Relaxed structures from a DFT study of H at the Σ5 (001) twist grain boundary in fcc Cu

They can include metastable forms and reference structures, such as a clean host or a free molecule. Learned potentials proposed many of the starting structures, and made any amorphous part.

A bicrystal and its third vector (Cu150H), relaxed in r2SCAN:
151
Lattice="5.6536 5.6536 0.0016 -5.6536 5.6536 -0.0025 -2.8122 -0.5285 27.3823" pbc="T T T"
Cu 0.756 2.527 0.183
Cu -0.236 4.832 0.193
Cu -3.713 6.005 0.183
Cu 1.941 6.006 0.184
Cu -1.409 6.999 0.191
Cu 4.244 6.998 0.194
Cu 0.756 8.181 0.183
Cu -0.236 10.486 0.192
Cu -0.893 3.121 1.922
Cu -4.235 4.231 1.919
Cu 1.418 4.232 1.92
Cu -2.01 5.348 1.922
Cu 3.644 5.348 1.924
Cu -3.122 7.659 1.918
Cu 2.532 7.659 1.921
Cu -0.893 8.774 1.921
Cu 0.266 0.851 1.985
Cu 0.266 6.505 1.985
Cu -1.443 1.415 3.718
Cu 0.826 2.555 3.719
Cu -2.565 3.677 3.728
Cu 3.088 3.677 3.728
Cu -0.304 4.801 3.719
Cu -3.689 5.938 3.719
Cu 1.965 5.937 3.721
Cu -1.443 7.068 3.716
Cu 0.827 8.209 3.722
Cu -0.305 10.455 3.72
Cu 0.258 0.851 5.498
Cu -0.87 3.112 5.506
Cu -4.264 4.246 5.507
Cu 1.389 4.244 5.508
Cu -2 5.372 5.507
Cu 3.653 5.371 5.509
Cu 0.257 6.503 5.498
Cu -3.134 7.636 5.503
Cu 2.52 7.635 5.506
Cu -0.872 8.766 5.504
Cu -1.438 1.414 7.286
Cu 0.822 2.548 7.289
Cu -2.568 3.676 7.288
Cu -0.307 4.81 7.299
Cu -3.701 5.941 7.285
Cu 1.95 5.941 7.287
Cu -1.438 7.069 7.285
Cu 0.822 8.201 7.285
Cu -2.568 9.331 7.289
Cu -0.307 10.462 7.297
Cu -0.879 3.105 9.074
Cu -4.258 4.243 9.073
Cu 1.393 4.247 9.077
Cu -2.011 5.377 9.073
Cu 3.638 5.376 9.075
Cu -5.397 6.508 9.07
Cu 0.255 6.516 9.078
Cu -3.135 7.634 9.066
Cu 2.514 7.631 9.067
Cu -0.872 8.758 9.075
Cu -5.962 4.81 10.81
Cu -0.311 4.814 10.816
Cu -1.469 1.42 10.872
Cu 0.834 2.533 10.854
Cu -2.585 3.656 10.864
Cu -3.692 5.962 10.875
Cu 1.953 5.963 10.886
Cu -1.461 7.083 10.876
Cu 0.849 8.193 10.88
Cu -2.581 9.313 10.864
Cu -0.852 3.139 12.59
Cu -4.281 4.311 12.614
Cu 1.348 4.318 12.612
Cu -1.981 5.304 12.62
Cu 3.659 5.3 12.62
Cu -5.485 6.47 12.616
Cu 0.181 6.501 12.637
Cu -0.801 8.805 12.608
Cu -3.122 1.98 12.839
Cu -3.068 7.595 12.81
H 1.307 2.799 13.571
Cu -5.914 4.811 14.558
Cu -0.281 4.839 14.576
Cu -1.411 2.497 14.789
Cu -3.574 3.674 14.769
Cu 2.126 3.694 14.781
Cu -2.558 5.967 14.8
Cu 3.106 5.983 14.797
Cu -4.75 7.124 14.784
Cu 0.927 7.128 14.786
Cu -1.359 8.123 14.785
Cu -0.792 0.846 16.523
Cu 0.314 3.149 16.525
Cu -1.918 4.258 16.526
Cu -4.228 5.372 16.517
Cu 1.438 5.369 16.519
Cu -0.79 6.488 16.534
Cu 0.322 8.795 16.52
Cu -1.904 9.911 16.519
Cu -3.073 1.998 16.587
Cu -3.062 7.647 16.581
Cu -2.499 0.289 18.315
Cu -1.366 2.56 18.324
Cu -3.639 3.697 18.322
Cu 2.021 3.695 18.319
Cu -5.895 4.816 18.327
Cu -0.239 4.817 18.332
Cu -2.505 5.941 18.316
Cu -4.772 7.081 18.316
Cu 0.883 7.077 18.323
Cu -1.361 8.212 18.323
Cu -3.072 1.992 20.095
Cu -5.33 3.122 20.115
Cu 0.324 3.122 20.114
Cu -1.938 4.253 20.106
Cu -4.202 5.385 20.103
Cu 1.455 5.383 20.104
Cu -6.463 6.516 20.102
Cu -0.811 6.515 20.106
Cu -3.071 7.645 20.091
Cu -1.938 9.906 20.104
Cu -2.508 0.297 21.877
Cu -1.383 2.556 21.889
Cu -3.628 3.687 21.888
Cu -5.9 4.826 21.889
Cu -0.244 4.826 21.891
Cu -2.509 5.95 21.877
Cu -4.767 7.074 21.887
Cu 0.886 7.072 21.89
Cu -1.385 8.21 21.889
Cu -3.628 9.341 21.887
Cu -5.334 3.124 23.621
Cu 0.32 3.124 23.625
Cu -3.064 1.967 23.683
Cu -1.953 4.278 23.686
Cu -4.18 5.393 23.685
Cu 1.474 5.393 23.688
Cu -6.492 6.504 23.682
Cu -0.838 6.505 23.684
Cu -3.065 7.621 23.684
Cu -1.954 9.932 23.688
Cu -1.356 2.623 25.414
Cu -3.66 3.615 25.421
Cu -5.835 4.8 25.421
Cu -0.181 4.801 25.422
Cu -4.842 7.103 25.412
Cu 0.812 7.104 25.414
Cu -1.355 8.277 25.414
Cu -3.66 9.27 25.421
Cu -2.518 0.3 25.64
Cu -2.518 5.953 25.639
Cu -5.36 3.138 27.349
Cu 0.294 3.139 27.351

A bicrystal and its third vector (Cu75), relaxed in r2SCAN:
75
Lattice="5.6536 0 0.0057 0 5.6536 -0.0022 -2.7944 -0.5369 27.4317" pbc="T T T"
Cu 1.97 0.352 0.179
Cu 4.273 1.345 0.185
Cu 0.79 2.517 0.187
Cu 5.45 4.821 0.178
Cu 2.564 2 1.92
Cu 4.791 3.116 1.918
Cu 1.448 4.228 1.917
Cu 3.677 5.343 1.916
Cu 0.295 0.842 1.981
Cu 1.999 0.277 3.721
Cu 4.245 1.409 3.721
Cu 0.86 2.548 3.72
Cu 3.121 3.672 3.731
Cu -0.272 4.793 3.721
Cu 0.294 0.842 5.506
Cu 2.556 1.975 5.514
Cu 4.819 3.105 5.516
Cu 1.425 4.238 5.517
Cu 3.69 5.364 5.517
Cu 1.99 0.279 7.304
Cu 4.254 1.406 7.305
Cu 0.861 2.539 7.305
Cu 3.124 3.669 7.307
Cu -0.268 4.801 7.315
Cu 0.298 0.85 9.1
Cu 2.558 1.972 9.09
Cu -0.834 3.096 9.101
Cu 1.435 4.234 9.1
Cu 3.681 5.366 9.1
Cu -0.269 4.801 10.84
Cu 2.003 0.301 10.905
Cu 4.231 1.416 10.904
Cu 0.888 2.527 10.903
Cu 3.115 3.644 10.901
Cu 0.229 0.822 12.643
Cu -0.764 3.126 12.634
Cu 1.406 4.299 12.636
Cu 3.71 5.292 12.642
Cu 2.567 1.972 12.86
Cu -0.249 4.805 14.574
Cu 3.085 0.31 14.801
Cu 0.91 1.484 14.794
Cu -1.394 2.477 14.797
Cu 2.091 3.661 14.79
Cu 1.43 -0.289 16.53
Cu -0.796 0.828 16.533
Cu 0.316 3.138 16.529
Cu 3.741 4.252 16.532
Cu 2.584 1.985 16.593
Cu 3.152 0.279 18.332
Cu 0.882 1.418 18.335
Cu -1.362 2.55 18.335
Cu 2.019 3.685 18.335
Cu -0.239 4.808 18.344
Cu 1.456 -0.279 20.128
Cu -0.806 0.852 20.128
Cu 2.586 1.982 20.117
Cu 0.326 3.114 20.138
Cu -1.934 4.244 20.128
Cu 3.152 0.288 21.911
Cu 0.894 1.41 21.92
Cu -1.379 2.546 21.921
Cu 2.031 3.678 21.921
Cu -0.239 4.817 21.923
Cu 1.483 -0.269 23.725
Cu -0.828 0.844 23.723
Cu 2.597 1.958 23.727
Cu 0.329 3.111 23.662
Cu -1.945 4.268 23.723
Cu 0.821 1.435 25.465
Cu -1.346 2.618 25.459
Cu 2.003 3.612 25.462
Cu -0.172 4.786 25.454
Cu -2.492 0.29 25.681
Cu 0.345 3.123 27.395
